Relaxed structures: Pnma PtSi(100) on P63mc AlN(10-10)

4 cells of PtSi(100) on 6 of AlN(10-10), with [001] along [1-210]; the film is strained by +4.6% and +3.4% in the plane and −3.9% along its normal. The learned potential PET-MAD placed the film on the substrate, for up to three pairs of terminations. DFT then relaxed up to 6 Å on each side of the interface, with the rest of the substrate held and the rest of the film rigid, and the same atoms of each slab alone.

The strained slab of Pnma PtSi(100) alone (40 Pt and 40 Si atoms), relaxed in r2SCAN+rVV10:
80
Lattice="6.2031 0 0 0 14.9154 0 0 0 25.6" pbc="T T F"
Si 5.087 3.127 6.538
Si 5.086 6.856 6.537
Si 5.086 10.585 6.538
Si 5.087 14.314 6.535
Pt 3.84 1.271 7.366
Pt 1.131 3.149 7.426
Pt 3.84 5 7.367
Pt 1.129 6.878 7.426
Pt 3.839 8.729 7.367
Pt 1.13 10.608 7.425
Pt 3.839 12.459 7.366
Pt 1.131 14.336 7.426
Si 6.161 1.263 8.245
Si 6.162 4.991 8.246
Si 6.161 8.722 8.246
Si 6.161 12.45 8.245
Si 3.066 3.037 8.935
Si 3.064 6.766 8.935
Si 3.064 10.496 8.934
Si 3.065 14.224 8.935
Pt 4.52 0.993 10.104
Pt 4.52 4.721 10.104
Pt 4.52 8.45 10.104
Pt 4.52 12.179 10.103
Pt 0.785 2.727 10.174
Pt 0.784 6.456 10.174
Pt 0.784 10.185 10.174
Pt 0.785 13.914 10.174
Si 2.141 0.948 11.021
Si 2.141 4.676 11.021
Si 2.14 8.405 11.021
Si 2.141 12.134 11.021
Si 5.173 2.973 11.773
Si 5.173 6.702 11.773
Si 5.173 10.431 11.773
Si 5.173 14.16 11.773
Pt 3.859 1.128 12.796
Pt 1.308 2.977 12.805
Pt 3.859 4.857 12.796
Pt 1.308 6.705 12.805
Pt 3.859 8.586 12.796
Pt 1.308 10.434 12.805
Pt 3.859 12.314 12.796
Pt 1.308 14.163 12.805
Si 0.002 1.121 13.821
Si 0.002 4.85 13.821
Si 0.002 8.579 13.821
Si 0.002 12.308 13.821
Si 3.052 2.976 14.541
Si 3.052 6.705 14.541
Si 3.052 10.433 14.541
Si 3.052 14.162 14.541
Pt 4.381 1.109 15.443
Pt 4.381 4.838 15.443
Pt 4.381 8.567 15.443
Pt 4.381 12.296 15.443
Pt 0.706 2.991 15.495
Pt 0.706 6.72 15.495
Pt 0.706 10.448 15.495
Pt 0.706 14.177 15.495
Si 2.081 1.127 16.645
Si 2.081 4.856 16.645
Si 2.081 8.585 16.645
Si 2.081 12.313 16.645
Si 5.209 2.988 17.318
Si 5.209 6.717 17.318
Si 5.209 10.446 17.318
Si 5.209 14.175 17.318
Pt 4.001 1.125 18.172
Pt 1.322 2.988 18.234
Pt 4.001 4.854 18.172
Pt 1.322 6.717 18.234
Pt 4.001 8.582 18.172
Pt 1.322 10.446 18.234
Pt 4.001 12.311 18.172
Pt 1.322 14.175 18.234
Si 0.056 1.126 19.05
Si 0.056 4.855 19.05
Si 0.056 8.583 19.05
Si 0.056 12.312 19.05
